Relaxed structures: R-3m As(0001) on Pmn21 Cu2HgSiS4(010)

4 cells of As(0001) on 1 of Cu2HgSiS4(010), with [10-10] along [001]; the film is strained by +0.7% and −4.2% in the plane and +4.0% along its normal. The learned potential PET-MAD placed the film on the substrate, for up to three pairs of terminations. DFT then relaxed up to 6 Å on each side of the interface, with the rest of the substrate held and the rest of the film rigid, and the same atoms of each slab alone.

The interface (As32Cu16Hg8S32Si8), relaxed in r2SCAN+rVV10:
96
Lattice="6.249 0 0 0 7.58 0 0 0 53.76" pbc="T T F"
S 5.369 1.705 7.2
S 5.364 5.898 7.191
S 2.037 0.006 7.83
Cu 3.298 1.817 7.964
Cu 3.294 5.772 7.957
Si 6.166 0.009 8.201
Hg 6.185 3.809 8.377
S 2.499 3.794 8.593
Hg 3.177 0.004 10.288
S 5.726 0.001 10.325
Si 3.098 3.795 10.652
S 5.227 3.791 10.809
Cu 0.001 1.874 11.508
Cu 0.004 5.706 11.505
S 2.275 2.069 11.619
S 2.279 5.523 11.618
S 5.402 1.689 13.643
S 5.402 5.891 13.643
Cu 3.132 1.909 13.74
Cu 3.132 5.671 13.74
S 2.106 0 14.471
Si 6.225 0 14.668
Hg 0.042 3.79 14.852
S 2.578 3.79 14.921
S 5.702 0 16.75
Hg 3.166 0 16.819
Si 3.1 3.79 17.003
S 5.23 3.79 17.2
Cu 0.008 1.881 17.931
Cu 0.008 5.699 17.931
S 2.277 2.101 18.028
S 2.277 5.479 18.028
S 5.402 1.689 20.063
S 5.402 5.891 20.063
Cu 3.132 1.909 20.16
Cu 3.132 5.671 20.16
S 2.106 0 20.891
Si 6.225 0 21.088
Hg 0.042 3.79 21.272
S 2.578 3.79 21.341
Hg 3.166 0 23.239
S 5.702 0 23.17
Si 3.1 3.79 23.423
S 5.23 3.79 23.62
Cu 0.008 1.881 24.351
S 2.277 2.101 24.448
S 2.277 5.479 24.448
Cu 0.008 5.699 24.351
S 5.425 1.684 26.501
S 5.425 5.895 26.501
Cu 3.162 1.895 26.564
Cu 3.162 5.684 26.565
S 2.122 -0.001 27.277
Si 0.002 -0.001 27.537
Hg 0.075 3.79 27.688
S 2.608 3.789 27.691
Hg 3.185 -0.001 29.607
S 5.721 7.579 29.64
Si 3.101 3.789 29.777
S 5.248 3.789 30.03
Cu 0.06 1.922 30.776
S 2.329 2.086 30.78
S 2.329 5.492 30.78
Cu 0.061 5.656 30.775
As 6.2 1.863 33.208
As 6.2 5.713 33.208
As 3.251 3.788 33.33
As 3.223 7.578 33.321
As 1.04 3.788 34.444
As 1.05 7.578 34.504
As 4.193 1.875 34.695
As 4.193 5.701 34.695
As 2.019 1.892 37.316
As 5.151 3.786 37.324
As 2.019 5.681 37.316
As 5.151 7.576 37.322
As 6.169 1.891 38.632
As 3.045 3.787 38.632
As 6.169 5.681 38.632
As 3.045 7.576 38.632
As 4.103 1.89 41.044
As 0.979 3.785 41.044
As 4.103 5.68 41.044
As 0.979 7.575 41.044
As 1.994 1.893 42.353
As 5.118 3.788 42.353
As 1.994 5.683 42.353
As 5.118 7.578 42.353
As 2.868 0.004 45.189
As 5.993 1.899 45.189
As 2.868 3.794 45.189
As 5.993 5.689 45.189
As 0.762 0.006 46.513
As 3.887 1.901 46.513
As 0.762 3.796 46.513
As 3.887 5.691 46.513

The strained slab of R-3m As(0001) alone (As32), relaxed in r2SCAN+rVV10:
32
Lattice="6.249 0 0 0 7.58 0 0 0 26.88" pbc="T T F"
As 0.081 1.894 6.774
As 3.206 3.789 6.774
As 0.081 5.684 6.774
As 3.206 7.579 6.774
As 4.234 1.894 8.107
As 1.109 3.789 8.107
As 4.234 5.684 8.107
As 1.109 7.579 8.107
As 1.997 1.887 10.916
As 5.122 3.782 10.916
As 1.997 5.677 10.916
As 5.122 7.572 10.916
As 6.145 1.887 12.231
As 3.021 3.782 12.231
As 6.145 5.677 12.231
As 3.021 7.572 12.231
As 4.079 1.885 14.643
As 0.955 3.78 14.643
As 4.079 5.676 14.643
As 0.955 7.571 14.643
As 1.969 1.888 15.952
As 5.094 3.783 15.952
As 1.969 5.678 15.952
As 5.094 7.573 15.952
As 5.969 1.894 18.788
As 2.844 3.789 18.788
As 5.969 5.684 18.788
As 2.844 7.579 18.788
As 0.738 0.001 20.112
As 3.862 1.896 20.112
As 0.738 3.791 20.112
As 3.862 5.686 20.112
